Relaxed structures: amorphous SiO2/HfO2 with an oxide layer of 75% Li and 25% Bi

Each slab has the added oxide between SiO2 below and HfO2 above. Learned potentials melted, quenched and relaxed it. DFT then relaxed only its middle, for up to 12 steps.

A slab (Bi2Hf24Li6O102Si24), relaxed in r2SCAN:
158
Lattice="10.5 0 0 0 10.5 0 0 0 28" pbc="T T F"
O 2.996 5.014 5.096
O 5.246 6.572 5.437
O 5.366 3.873 5.497
Si 4.455 5.193 5.799
O 7.318 8.254 6.032
O 0.257 4.085 6.061
O 7.016 1.911 6.236
Si 1.819 4.564 6.164
O 10.146 8.079 6.386
Si 5.887 7.631 6.522
O 3.101 0.407 6.617
O 2.465 3.141 6.685
Si 5.922 2.995 6.757
O 1.563 6.036 6.827
O 4.772 8.794 6.775
Si 8.675 8.676 6.869
O 8.685 10.321 6.918
O 2.119 8.527 7.204
Si 8.118 1.306 7.27
Si 0.922 7.451 7.266
Si 3.167 1.871 7.365
O 9.255 2.443 7.381
Si 3.418 9.474 7.351
O 4.739 2.2 7.513
Si 10.026 3.853 7.514
O 4.248 5.209 7.457
O 6.521 4.073 7.848
O 9.201 5.213 7.915
O 6.17 6.789 7.895
O 8.483 7.932 8.295
Si 5.619 5.339 8.367
O 7.323 1.287 8.685
O 0.644 3.569 8.668
O 2.486 1.594 8.821
Si 9.276 6.598 8.813
O 0.328 7.123 8.76
O 3.622 9.763 8.953
Si 2.712 0.336 9.82
O 2.744 4.758 9.851
O 5.244 5.488 9.927
Si 1.395 3.857 10.087
Si 7.623 0.903 10.237
O 1.261 10.162 10.168
O 9.046 0.014 10.322
O 8.708 6.321 10.286
Li 1.229 6.9 10.625
O 6.367 10.39 10.665
O 0.428 4.904 10.899
Si 3.885 5.365 10.868
O 3.742 0.759 11.025
Si 10.37 9.832 10.991
O 1.673 2.63 11.097
Li 6.454 8.395 11.085
O 7.708 2.144 11.178
O 10.194 8.212 11.154
O 3.252 6.872 11.302
Si 5.08 0.07 11.671
Si 8.983 7.158 11.711
O 4.695 8.993 11.86
Li 7.139 3.669 12.102
O 4.224 4.469 12.123
O 7.691 7.848 12.239
Li 9.16 1.479 12.281
Si 0.018 4.692 12.494
Si 3.472 8.066 12.468
O 0.001 10.465 12.479
O 2.083 8.891 12.606
O 9.641 3.324 12.711
O 9.731 6.105 12.722
O 5.501 0.876 12.982
Bi 2.748 2.841 12.962
O 1.379 4.559 13.341
Si 1.282 10.07 13.503
O 2.197 0.857 13.62
O 7.651 4.215 13.939
O 3.977 7.54 13.862
O 7.898 1.603 13.974
Si 8.72 3.077 14.139
Si 6.342 1.167 14.395
Li 6.178 7.691 14.769
Li 6.212 4.398 14.895
O 0.698 9.514 14.879
O 5.624 2.475 15.066
Bi 3.251 5.882 15.073
O 9.866 2.872 15.22
O 6.229 10.342 15.314
O 5.397 6.001 15.351
O 2.09 7.093 16.485
O 1.382 1.114 16.829
O 6.907 7.893 16.779
Hf 0.263 9.841 16.804
O 9.373 0.792 16.863
O 4.138 0.886 16.945
O 1.385 4.385 16.87
O 4.008 4.44 16.896
O 9.418 4.725 16.971
O 9.835 7.939 16.952
O 4.448 8.054 17.04
Hf 0.132 2.73 17.07
Hf 5.207 2.696 17.076
Hf 5.575 9.781 17.218
Hf 0.363 6.162 17.3
Hf 5.645 6.266 17.337
O 6.579 4.246 17.356
O 6.605 1.435 17.687
O 1.757 9.503 18.173
Hf 2.763 0.9 18.404
Hf 2.972 7.874 18.404
Hf 8.272 7.98 18.356
Hf 8.266 0.798 18.511
Hf 2.737 4.366 18.5
Hf 8.201 4.615 18.485
O 7.037 9.629 18.605
O 1.615 2.674 18.732
O 9.255 2.715 18.768
O 1.697 6.19 18.816
O 7.089 6.314 18.758
O 4.191 2.709 18.898
O 4.271 6.178 18.894
O 4.21 9.735 18.937
O 9.564 9.68 18.901
O 9.557 6.245 18.953
O 3.085 0.962 20.587
O 8.336 0.962 20.576
O 3.086 4.441 20.585
O 8.337 4.439 20.577
O 3.098 7.95 20.582
O 8.349 7.95 20.572
O 0.366 0.953 20.783
O 5.614 0.952 20.782
O 0.366 4.446 20.783
O 5.615 4.446 20.781
O 0.377 7.949 20.773
O 5.625 7.95 20.77
Hf 4.498 2.7 21.073
Hf 9.749 2.698 21.066
Hf 4.51 6.198 21.064
Hf 9.762 6.197 21.059
Hf 4.509 9.7 21.066
Hf 9.762 9.699 21.058
Hf 1.839 0.95 22.173
Hf 7.093 0.951 22.165
Hf 1.841 4.445 22.172
Hf 7.093 4.446 22.166
Hf 1.847 7.948 22.166
Hf 7.099 7.949 22.158
O 8.386 2.7 22.545
O 3.144 6.198 22.537
O 8.394 6.198 22.528
O 3.143 9.701 22.538
O 8.394 9.702 22.527
O 0.692 2.698 22.596
O 3.135 2.701 22.554
O 5.944 2.7 22.594
O 0.703 6.202 22.59
O 5.954 6.203 22.586
O 0.702 9.696 22.589
O 5.955 9.697 22.588

A slab (Bi2Hf24Li6O102Si24), relaxed in r2SCAN:
158
Lattice="10.5 0 0 0 10.5 0 0 0 28" pbc="T T F"
O 10.183 8.895 5.141
O 0.717 1.18 5.364
O 9.416 6.224 5.412
O 10.373 3.712 5.49
O 7.665 4.291 5.761
Si 0.645 10.102 5.836
O 4.187 0.811 5.859
O 5.076 3.48 5.904
Si 9.2 7.764 5.907
O 2.51 2.918 6.041
O 7.568 8.087 5.96
O 2.205 9.547 5.992
Si 9.216 4.729 6.065
Si 0.905 2.618 6.166
O 4.89 8.663 6.314
Si 3.995 2.358 6.433
Si 6.223 4.49 6.509
O 5.842 6.102 6.471
Si 3.746 9.859 6.532
Si 6.169 7.696 6.769
O 10.27 10.38 7.169
O 9.73 7.758 7.442
O 9.373 4.705 7.696
O 0.59 2.769 7.786
O 6.368 3.982 8.037
O 4.166 2.169 8.053
Si 9.988 9.17 8.183
O 3.679 10.112 8.152
O 6.127 0.39 8.334
O 6.428 7.874 8.393
Si 10.389 3.931 8.708
Si 4.596 0.791 8.815
O 0.977 9.071 8.803
Si 6.924 9.453 8.922
O 8.571 9.499 8.86
O 0.931 4.947 9.344
Si 7.412 3.81 9.362
O 9.043 3.383 9.555
O 7.208 5.206 10.15
O 6.648 2.655 10.197
O 2.314 7.133 10.242
Si 1.452 8.589 10.322
O 4.595 1.058 10.445
O 6.455 9.475 10.44
Si 1.743 5.617 10.564
O 2.935 4.564 10.881
O 2.091 9.816 11.062
Si 5.683 2.03 11.289
O 0.155 8.191 11.272
Si 7.331 5.902 11.588
O 6.27 7.139 11.63
Li 0.347 0.023 11.743
Li 3.688 10.226 11.676
O 0.791 5.724 11.849
O 8.787 6.544 11.753
Li 4.169 7.25 11.817
O 9.205 0.689 11.872
Si 6.228 8.765 11.881
O 4.743 3.104 12.081
Si 10.254 6.93 12.246
Si 3.524 4.129 12.323
O 6.527 1.232 12.411
O 4.753 8.97 12.413
Si 7.961 0.409 12.75
O 7.03 4.943 12.845
O 7.444 9.331 12.791
O 3.857 5.587 12.992
O 2.473 3.422 13.342
O 10.331 7.109 13.832
O 8.289 0.754 14.37
Si 3.724 6.203 14.534
O 2.603 7.349 14.599
Bi 7.296 5.862 14.733
O 5.223 6.647 14.872
Si 2.235 3.588 14.953
Li 5.339 8.547 15.217
Li 8.509 2.512 15.305
O 10.066 9.404 15.324
Bi 4.877 1.182 15.37
O 0.707 3.768 15.381
O 3.898 9.88 15.448
O 3.151 4.943 15.468
Hf 0.839 7.767 15.489
Si 8.603 10.059 15.499
O 7.282 3.975 15.554
O 7.241 9.158 15.553
O 3.164 2.54 15.772
O 0.863 6.237 16.814
O 8.449 0.396 16.947
O 5.401 2.84 17.205
O 8.683 5.538 17.236
O 1.714 8.507 17.187
O 5.417 0.282 17.289
O 2.225 0.561 17.26
Hf 0.017 4.421 17.273
O 5.251 8.199 17.254
O 5.378 5.336 17.399
O 9.106 2.96 17.529
O 8.822 8.358 17.531
Hf 3.483 9.497 17.495
Hf 3.749 4.021 17.571
Hf 7 9.215 17.647
Hf 7.129 4.131 17.661
O 1.643 3.402 17.924
Li 0.008 9.362 17.998
Hf 8.727 1.372 18.751
Hf 1.961 1.572 18.826
Hf 5.182 6.803 18.801
Hf 8.816 6.861 18.848
Hf 1.634 6.96 18.789
Hf 5.383 1.535 18.88
O 3.444 7.938 18.974
O 0.071 0.604 19.144
O 7.107 2.629 19.074
O 3.738 2.695 19.086
O 3.435 5.4 19.086
O 6.95 7.83 19.129
O 0.081 5.34 19.179
O 3.656 0.148 19.293
O 7.123 0.088 19.252
O 7.128 5.347 19.307
O 0.075 7.952 19.309
O 1.823 1.286 20.933
O 5.323 1.284 20.934
O 8.829 1.288 20.935
O 1.822 6.536 20.932
O 5.326 6.533 20.93
O 8.834 6.538 20.933
O 1.82 4.008 21.13
O 5.322 4.006 21.127
O 8.823 4.009 21.127
O 1.824 9.259 21.133
O 5.323 9.256 21.127
O 8.825 9.259 21.132
Hf 0.072 5.126 21.416
Hf 3.571 5.121 21.412
Hf 7.072 5.121 21.414
Hf 0.074 10.374 21.419
Hf 3.573 10.372 21.418
Hf 7.073 10.371 21.419
Hf 1.819 2.536 22.519
Hf 5.32 2.535 22.518
Hf 8.823 2.538 22.519
Hf 1.824 7.785 22.519
Hf 5.323 7.782 22.516
Hf 8.826 7.787 22.521
O 0.073 1.244 22.892
O 3.571 1.239 22.892
O 7.069 1.239 22.89
O 0.069 3.686 22.945
O 3.571 3.68 22.94
O 7.071 3.682 22.941
O 0.073 6.492 22.892
O 3.574 6.487 22.885
O 7.074 6.489 22.885
O 0.075 8.934 22.949
O 3.575 8.929 22.943
O 7.072 8.931 22.944

A slab (Bi2Hf24Li6O102Si24), relaxed in r2SCAN:
158
Lattice="10.5 0 0 0 10.5 0 0 0 28" pbc="T T F"
O 1.71 0.561 5.252
O 2.025 3.406 5.379
O 2.77 6.049 5.642
O 9.518 6.581 5.632
O 8.828 3.955 5.69
O 10.242 9.147 5.726
O 4.935 7.755 5.755
O 2.35 8.626 5.76
Si 1.447 2 5.973
O 10.325 1.927 6.095
Si 1.227 9.735 6.095
O 7.623 1.511 6.2
Si 3.375 7.465 6.21
O 7.717 8.217 6.306
Si 2.111 4.739 6.356
Si 9.323 7.994 6.414
Si 8.882 2.516 6.467
Si 9.522 5.212 6.474
Si 6.15 8.318 6.726
O 5.924 9.937 6.819
O 0.576 4.932 6.854
Si 6.875 0.625 7.367
O 2.175 1.933 7.43
O 3.033 4.495 7.651
O 1.116 10.161 7.685
O 8.635 5.38 7.842
O 3.365 7.484 7.835
O 9.944 7.774 7.92
O 8.842 2.826 8.065
O 5.944 7.46 8.106
O 8.086 10.448 8.212
O 5.98 1.523 8.359
Si 1.67 0.915 8.582
Si 8.258 4.146 8.817
Si 4.543 7.228 8.925
O 6.67 3.954 9.04
Si 3.414 4.441 9.198
Si 5.812 2.682 9.436
O 2.812 0.147 9.505
O 4.286 3.117 9.502
O 4.262 5.77 9.577
Si 9.646 7.697 9.552
O 0.91 1.837 9.72
Si 8.32 10.35 9.834
O 9.529 9.293 10.048
O 2.111 4.178 10.133
O 8.182 7.091 10.082
O 4.542 8.355 10.061
O 8.789 3.842 10.337
O 0.334 6.988 10.324
O 6.839 9.908 10.303
O 8.728 1.193 10.668
O 6.44 2.299 10.873
Si 1.613 2.778 10.9
Si 5.612 9.142 10.997
Si 3.099 0.248 11.101
Li 0.551 5.279 11.092
Si 8.066 2.585 11.175
O 2.894 1.849 11.416
Li 0.746 8.366 11.525
O 4.616 10.333 11.567
Si 7.669 7.087 11.655
O 6.337 8.015 11.89
O 2.077 9.889 12.029
O 0.862 3.439 12.142
O 7.332 5.584 12.101
Li 4.615 2.41 12.479
O 8.886 7.678 12.505
O 8.026 3.079 12.698
O 5.534 3.963 13.098
O 0.455 1.097 13.233
Si 7.096 4.39 13.175
O 0.478 8.712 13.437
Si 1.183 10.203 13.448
O 4.235 6.569 13.565
O 3.311 2.686 13.911
Si 9.52 8.061 13.966
Hf 1.383 2.721 14.182
Hf 3.929 4.753 14.239
O 8.741 9.322 14.544
O 1.855 4.686 14.722
O 7.646 4.687 14.65
O 9.712 6.694 14.797
Bi 3.515 8.128 14.805
O 2.045 10.379 14.794
O 5.128 9.369 15.22
Li 4.599 2.323 15.463
Li 7.404 2.789 15.57
O 4.933 4.13 15.749
O 8.957 1.692 15.837
O 0.966 2.22 16.116
Hf 8.477 5.71 16.228
O 3.434 6.372 16.203
O 6.235 1.49 16.542
Bi 8.399 10.118 16.471
O 3.508 1.491 16.703
O 10.202 4.637 16.749
Hf 1.563 5.456 16.709
O 6.571 6.205 16.843
O 8.6 7.679 16.85
Hf 1.715 0.305 16.859
Hf 4.915 10.4 16.923
O 0.013 9.735 17.152
Hf 9.686 2.662 17.306
O 7.896 3.741 17.275
O 3.09 9.433 17.264
Hf 4.845 5.367 17.371
O 2.683 4.321 17.811
O 1.126 6.884 17.975
O 5.715 9.096 18.077
Hf 6.719 2.4 18.337
Hf 3.4 2.522 18.449
Hf 6.989 7.64 18.419
Hf 9.964 8.037 18.426
O 5.163 3.732 18.481
O 8.573 1.555 18.632
O 1.722 1.304 18.692
Li 3.865 8.275 18.726
O 5.024 1.184 18.853
O 8.681 6.397 18.895
O 5.111 6.611 18.909
O 8.387 9.132 18.861
O 3.341 2.431 20.501
O 6.842 2.438 20.506
O 10.335 2.435 20.495
O 3.35 7.679 20.496
O 6.857 7.686 20.5
O 10.341 7.681 20.491
O 3.347 5.152 20.697
O 6.846 5.159 20.703
O 10.345 5.153 20.692
O 3.349 10.404 20.688
O 6.847 10.408 20.695
O 10.343 10.407 20.685
Hf 1.594 1.019 20.974
Hf 5.097 1.022 20.986
Hf 8.594 1.026 20.98
Hf 1.596 6.266 20.978
Hf 5.097 6.27 20.985
Hf 8.599 6.274 20.982
Hf 3.342 3.681 22.088
Hf 6.844 3.688 22.092
Hf 10.342 3.682 22.084
Hf 3.348 8.933 22.079
Hf 6.852 8.936 22.084
Hf 10.347 8.935 22.074
O 1.587 2.385 22.449
O 1.596 7.638 22.444
O 5.09 2.388 22.462
O 8.595 2.393 22.458
O 1.594 4.829 22.512
O 5.091 4.832 22.516
O 8.596 4.836 22.513
O 5.102 7.639 22.455
O 8.606 7.642 22.457
O 1.597 10.079 22.499
O 5.097 10.079 22.509
O 8.6 10.086 22.506

A slab (Bi2Hf24Li6O102Si24), relaxed in r2SCAN:
158
Lattice="10.5 0 0 0 10.5 0 0 0 28" pbc="T T F"
O 8.546 9.016 5.096
O 9.991 1.163 5.293
O 8.214 6.169 5.326
O 1.482 3.083 5.721
O 9.409 3.753 5.739
Si 9.007 10.452 5.848
O 6.736 4.058 5.922
Si 7.879 7.685 5.86
O 2.165 5.665 6.005
O 6.249 7.796 6.015
O 7.59 0.715 6.064
Si 10.462 2.546 6.082
Si 8.198 4.75 6.169
O 4.088 3.887 6.342
O 3.49 7.952 6.309
Si 2.477 4.132 6.489
O 5.176 10.099 6.531
Si 4.969 8.501 6.753
Si 2.273 7.023 6.903
Si 5.566 3.624 6.97
O 0.841 7.789 6.952
Si 6.334 0.602 7.083
O 9.816 9.944 7.173
O 5.664 2.043 7.283
O 8.616 7.689 7.297
O 10.492 2.224 7.665
Si 10.016 8.405 7.674
O 8.33 4.993 7.786
O 2.137 4.033 8.074
O 4.992 8.235 8.342
O 6.987 0.029 8.448
O 5.89 4.426 8.369
O 2.608 6.528 8.428
Si 7.31 4.896 9.05
O 1.207 0.617 9.247
Si 10.468 1.649 9.16
Si 2.282 5.158 9.22
O 0.061 8.636 9.226
O 7.504 2.772 9.293
Si 7.596 1.213 9.525
O 2.732 9.025 9.484
O 9.185 0.771 9.663
Si 4.26 8.55 9.75
Si 1.269 9.603 9.814
O 6.41 5.91 10.046
O 3.647 4.811 10.058
O 8.675 4.954 10.127
O 0.94 5.253 10.141
O 0.043 2.874 10.23
O 5.119 9.633 10.516
Si 10.093 4.395 10.591
Si 4.903 5.764 10.618
O 4.252 7.229 10.714
O 7.079 0.715 11.015
Li 4.121 3.24 11.194
O 4.474 1.536 11.399
O 1.103 9.791 11.421
Si 5.513 0.383 11.458
Li 8.717 10.399 11.712
O 4.996 4.947 12.036
O 9.966 4.412 12.269
O 3.314 9.328 12.933
Si 1.721 9.59 12.898
O 7.428 5.206 12.972
O 5.791 10.229 12.978
O 9.339 6.843 13.189
Si 5.967 4.599 13.303
Si 8.996 5.274 13.288
O 9.305 9.562 13.334
O 1.092 8.149 13.372
O 6.085 3.011 13.451
Li 10.209 2.872 13.613
Si 10.007 8.167 13.742
O 1.291 0.258 13.945
Si 4.529 9.807 13.919
O 8.858 1.676 14.294
O 5.323 5.314 14.605
O 4.09 0.682 14.655
O 9.244 4.672 14.768
Bi 6.76 1.703 14.904
O 4.894 8.582 14.932
Bi 3.673 6.763 14.979
Hf 9.852 0.183 15.102
O 1.012 2.803 15.062
O 10.005 8.41 15.371
Hf 2.52 1.422 15.632
O 1.185 5.843 15.702
Li 7.522 5.15 15.803
Hf 0.21 4.188 16.197
O 6.678 3.349 16.26
Li 4.948 4.333 16.345
O 0.89 0.461 16.463
O 8.556 0.09 16.647
O 3.397 2.954 16.581
Li 5.958 7.837 16.684
O 4.429 6.317 16.849
Hf 0.543 7.404 16.787
O 7.445 6.702 16.892
O 2.394 7.887 17.045
O 3.267 0.137 17.202
O 9.098 3.404 17.344
O 10.073 6.082 17.869
O 1.139 3.559 17.981
Hf 6.821 3.137 18.225
O 10.46 9.004 18.159
Hf 1.538 10.322 18.297
O 5.752 1.354 18.362
O 5.13 4.081 18.376
O 5.133 8.566 18.381
Hf 3.262 3.429 18.531
Hf 3.66 7.141 18.513
Hf 8.308 6.689 18.551
Hf 8.876 10.305 18.574
Hf 4.523 10.421 18.769
O 0.061 1.067 18.918
Hf 10.014 2.955 18.981
O 2.773 1.485 19.235
O 8.145 1.739 19.22
O 7.755 4.884 19.227
O 2.784 5.316 19.17
O 7.918 8.647 19.192
O 2.674 8.87 19.277
O 3.943 3.369 20.849
O 3.945 6.868 20.848
O 3.944 10.365 20.848
O 9.193 3.371 20.856
O 9.196 6.867 20.855
O 9.196 10.368 20.856
O 1.415 3.372 21.045
O 6.668 3.374 21.048
O 1.418 6.872 21.046
O 6.669 6.874 21.049
O 1.417 10.373 21.047
O 6.669 10.375 21.047
Hf 2.531 1.623 21.332
Hf 7.783 1.623 21.339
Hf 2.532 5.122 21.333
Hf 7.783 5.123 21.341
Hf 2.533 8.622 21.333
Hf 7.784 8.623 21.34
Hf 5.196 3.372 22.433
Hf 10.448 3.372 22.439
Hf 5.196 6.872 22.434
Hf 10.448 6.871 22.438
Hf 5.196 10.371 22.433
Hf 10.448 10.372 22.44
O 3.901 1.62 22.803
O 9.153 1.624 22.812
O 3.903 5.124 22.804
O 9.153 5.124 22.815
O 3.903 8.62 22.806
O 9.155 8.62 22.813
O 1.094 1.623 22.86
O 6.342 1.623 22.861
O 1.096 5.121 22.859
O 6.343 5.122 22.861
O 1.095 8.623 22.859
O 6.343 8.625 22.86

A slab (Bi2Hf24Li6O102Si24), relaxed in r2SCAN:
158
Lattice="10.5 0 0 0 10.5 0 0 0 28" pbc="T T F"
O 1.194 2.421 5.321
O 9.444 0.815 5.681
O 3.773 2.955 5.746
O 1.853 4.984 5.704
O 1.628 7.661 5.799
Si 2.246 3.444 6.039
O 3.962 6.274 6.025
O 5.391 8.342 5.955
O 7.312 9.922 5.98
O 5.031 0.62 6.095
Si 0.433 1.247 6.143
O 1.341 10.381 6.1
O 9.752 8.802 6.269
Si 2.404 6.354 6.394
O 6.418 5.698 6.526
Si 0.856 8.887 6.537
Si 8.786 10.09 6.532
Si 5.823 9.786 6.569
Si 4.861 2.137 6.653
O 6.269 3.005 6.665
Si 5.295 6.881 6.668
Si 6.443 4.4 7.518
O 0.125 1.775 7.646
O 2.088 3.343 7.638
O 2.34 6.485 8.023
O 1.108 8.76 8.135
O 8.699 10.322 8.148
O 4.353 1.982 8.204
O 5.719 9.681 8.197
O 5.27 7.155 8.27
O 5.158 4.375 8.514
O 7.704 4.504 8.549
Si 0.986 2.712 8.626
Si 1.553 7.498 9.036
Si 5.941 8.342 9.126
O 6.487 2.305 9.286
Si 5.027 2.98 9.295
O 0.121 3.906 9.273
O 7.446 7.811 9.521
Li 3.804 10.148 9.544
Si 8.636 0.395 9.664
Si 7.75 3.232 9.734
O 0.403 6.624 9.675
O 8.87 2.029 9.771
O 1.657 1.893 9.875
O 2.607 8.035 10.114
O 7.256 0.056 10.428
Si 0.047 5.177 10.385
O 5.246 8.956 10.473
O 9.754 10.052 10.472
O 8.927 5.559 10.552
Si 7.769 6.681 10.707
O 4.668 3.539 10.764
O 6.279 5.974 10.76
O 2.623 10.338 11.031
O 7.24 3.686 11.235
Si 1.854 1.25 11.354
Si 6.056 10.103 11.389
Si 5.836 4.531 11.451
Si 2.453 8.758 11.578
O 5.031 0.811 11.666
O 0.875 4.819 11.666
Si 10.274 9.919 12.007
O 8.07 7.464 12.087
O 0.892 8.737 12.086
O 0.534 0.863 12.22
O 2.86 2.119 12.298
Li 4.796 6.929 12.341
O 3.542 8.219 12.544
O 5.158 5.078 12.768
O 6.546 9.472 12.758
Li 2.128 4.054 12.894
Si 4.197 1.384 12.985
O 9.127 9.63 13.104
Si 7.836 8.583 13.269
O 5.133 2.272 13.938
O 3.719 0.244 14.022
Li 3.522 8.874 14.319
Bi 0.809 6.308 14.627
O 2.819 4.426 14.718
O 7.388 7.994 14.657
Bi 4.903 4.443 14.921
O 2.27 7.707 14.961
O 9.911 7.708 15.18
Li 0.009 9.399 15.441
Hf 4.722 0.847 15.779
O 6.352 10.386 16.307
O 4.181 2.833 16.367
O 4.027 9.395 16.373
Hf 8.289 7.513 16.48
O 9.292 5.659 16.561
O 4.027 6.029 16.609
O 9.182 2.501 16.723
O 1.4 5.943 16.711
O 6.806 5.868 16.71
O 8.972 9.645 16.681
O 1.523 2.548 16.816
O 6.653 2.567 16.776
O 1.305 9.5 16.815
Hf 2.63 4.199 16.983
Hf 2.659 7.892 16.966
Hf 7.995 0.872 17.174
Hf 8.046 4.189 17.222
Li 2.288 0.691 17.323
O 4.265 0.874 17.842
Hf 5.343 9.494 18.141
Hf 5.346 6.121 18.153
O 9.436 7.665 18.228
O 6.706 7.961 18.246
Hf 0.157 2.446 18.278
Hf 5.275 2.645 18.294
Hf 0.052 5.962 18.289
Hf 10.481 9.518 18.295
O 4.133 4.302 18.443
O 4.166 7.844 18.447
O 9.383 0.774 18.611
O 6.673 0.736 18.749
O 9.405 4.232 18.663
O 1.443 4.303 18.713
O 6.67 4.288 18.748
O 1.438 7.702 18.697
O 1.343 0.763 18.821
O 0.275 2.531 20.379
O 5.525 2.53 20.381
O 0.274 6.033 20.378
O 5.524 6.033 20.38
O 0.274 9.533 20.378
O 5.524 9.53 20.378
O 2.803 2.524 20.575
O 8.053 2.525 20.576
O 2.803 6.023 20.575
O 8.053 6.023 20.577
O 2.802 9.524 20.575
O 8.052 9.524 20.574
Hf 1.689 0.774 20.864
Hf 6.939 0.773 20.863
Hf 1.69 4.274 20.863
Hf 6.94 4.276 20.864
Hf 1.69 7.774 20.861
Hf 6.94 7.774 20.863
Hf 4.275 2.523 21.965
Hf 9.526 2.525 21.965
Hf 4.275 6.023 21.964
Hf 9.526 6.024 21.963
Hf 4.276 9.522 21.963
Hf 9.526 9.524 21.964
O 0.321 0.779 22.337
O 5.571 0.776 22.335
O 0.321 4.279 22.333
O 5.57 4.278 22.336
O 0.321 7.779 22.334
O 5.571 7.779 22.336
O 3.13 0.773 22.389
O 8.38 0.774 22.388
O 3.13 4.273 22.39
O 8.38 4.274 22.392
O 3.13 7.773 22.387
O 8.381 7.774 22.389

A slab (Bi2Hf24Li6O102Si24), relaxed in r2SCAN:
158
Lattice="10.5 0 0 0 10.5 0 0 0 28" pbc="T T F"
O 4.05 3.231 5.287
O 6.595 4.036 5.359
O 1.349 4.02 5.539
O 7.47 6.649 5.55
O 6.12 1.372 5.696
O 5.039 7.69 5.705
O 3.249 5.728 5.769
Si 5.555 2.891 5.871
O 6.96 9.418 5.906
Si 2.902 4.169 6.019
O 9.084 4.483 5.958
Si 7.578 5.099 6.124
Si 6.583 7.89 6.186
O 8.576 0.774 6.378
Si 0.034 3.964 6.524
Si 3.808 7.034 6.534
Si 7.029 0.372 6.632
O 2.605 8.134 6.643
O 0.008 2.388 6.911
O 0.534 10.145 6.875
Si 9.966 0.881 7.188
O 5.448 2.96 7.478
Si 1.488 8.949 7.529
O 2.979 3.756 7.611
O 0.316 5.029 7.715
O 6.995 5.216 7.659
O 6.71 7.757 7.81
O 4.504 6.445 7.908
O 0.514 7.755 8.085
O 6.599 0.377 8.257
Si 4.164 3.02 8.435
Si 6.077 6.374 8.377
O 2.411 9.719 8.615
O 9.461 0.794 8.718
Si 0.559 6.25 8.726
O 3.743 1.508 8.843
O 8.472 9.024 9.032
Si 8.044 0.045 9.161
Si 3.1 0.245 9.605
O 9.637 6.178 9.564
O 1.75 6.166 9.815
O 4.401 3.827 9.852
O 6.5 6.374 9.946
Bi 8.353 7.505 10.457
O 4.084 9.8 10.493
O 1.91 0.83 10.558
O 7.784 0.459 10.697
O 5.89 2.161 11.065
Si 4.959 3.448 11.341
Li 7.713 4.419 11.28
Si 1.81 6.389 11.434
Si 7.232 1.554 11.73
O 2.89 7.597 11.678
Si 3.757 8.991 11.887
O 2.217 4.875 11.968
Si 1.66 0.605 12.123
O 8.241 2.725 12.142
O 5.811 4.574 12.108
O 0.447 6.722 12.216
O 3.825 2.946 12.423
O 8.269 5.837 12.376
O 0.269 10.358 12.484
O 1.414 2.175 12.678
O 5.09 8.66 12.686
O 2.869 10.175 12.694
Li 9.965 2.575 12.798
Si 2.378 3.521 12.817
O 6.795 0.721 13.082
Bi 6.182 6.494 13.105
Hf 9.623 6.425 13.717
O 9.38 8.415 13.819
Li 8.068 3.779 13.877
Si 10.207 9.789 13.922
O 10.021 4.123 13.969
Li 5.182 9.995 14.015
O 9.171 0.493 14.359
O 2.175 3.942 14.402
Si 7.582 0.791 14.504
O 4.464 6.435 14.727
O 7.627 6.056 14.892
O 0.951 9.671 14.943
O 7.385 2.291 15.104
Si 0.685 4.441 15.05
O 0.564 6.038 15.206
O 3.863 9.204 15.238
Li 3.835 4.729 15.303
O 6.792 10.152 15.358
Si 4.372 7.739 15.659
O 0.628 3.673 16.49
Hf 2.123 9.634 16.514
O 5.804 7.794 16.559
O 6.048 4.298 16.781
O 3.364 0.878 16.895
O 8.605 4.337 16.925
Hf 7.322 5.968 16.921
O 3.278 7.539 16.904
O 3.275 4.145 17.027
O 8.508 7.731 17.006
O 8.338 0.778 17.119
Hf 7.393 2.715 17.082
Hf 7.42 9.424 17.132
O 0.871 0.745 17.172
Hf 2.066 2.464 17.412
Li 2.228 6.01 17.493
O 0.861 8.685 17.727
O 5.823 2.265 18.258
O 0.598 5.936 18.349
Hf 4.705 4.306 18.392
Hf 9.994 4.323 18.441
O 5.918 9.634 18.39
Hf 4.564 0.683 18.521
Hf 9.852 0.882 18.473
O 5.901 6.101 18.483
Hf 9.958 7.605 18.479
Hf 4.596 7.674 18.509
O 0.645 2.623 18.827
O 8.606 2.556 18.877
O 8.587 5.929 18.92
O 3.395 9.474 18.918
O 8.833 9.52 18.898
O 3.382 2.467 18.998
O 3.463 5.992 19.002
O 4.563 0.749 20.598
O 9.812 0.75 20.591
O 4.561 4.246 20.599
O 9.81 4.247 20.593
O 4.558 7.744 20.592
O 9.808 7.745 20.587
O 2.033 0.749 20.792
O 7.28 0.745 20.789
O 2.031 4.247 20.793
O 7.28 4.244 20.791
O 2.027 7.747 20.781
O 7.278 7.746 20.781
Hf 3.147 2.498 21.083
Hf 8.396 2.496 21.076
Hf 3.144 5.998 21.076
Hf 8.394 5.996 21.07
Hf 3.144 9.496 21.074
Hf 8.394 9.495 21.068
Hf 0.558 0.745 22.179
Hf 5.809 0.743 22.183
Hf 0.555 4.246 22.181
Hf 5.808 4.245 22.184
Hf 0.555 7.746 22.173
Hf 5.808 7.744 22.176
O 9.757 6.001 22.549
O 4.511 9.494 22.549
O 9.759 9.497 22.544
O 1.701 2.497 22.606
O 4.51 2.499 22.562
O 6.953 2.493 22.602
O 9.759 2.498 22.553
O 1.7 5.999 22.6
O 4.509 5.999 22.554
O 6.952 5.997 22.598
O 1.702 9.493 22.598
O 6.954 9.492 22.598
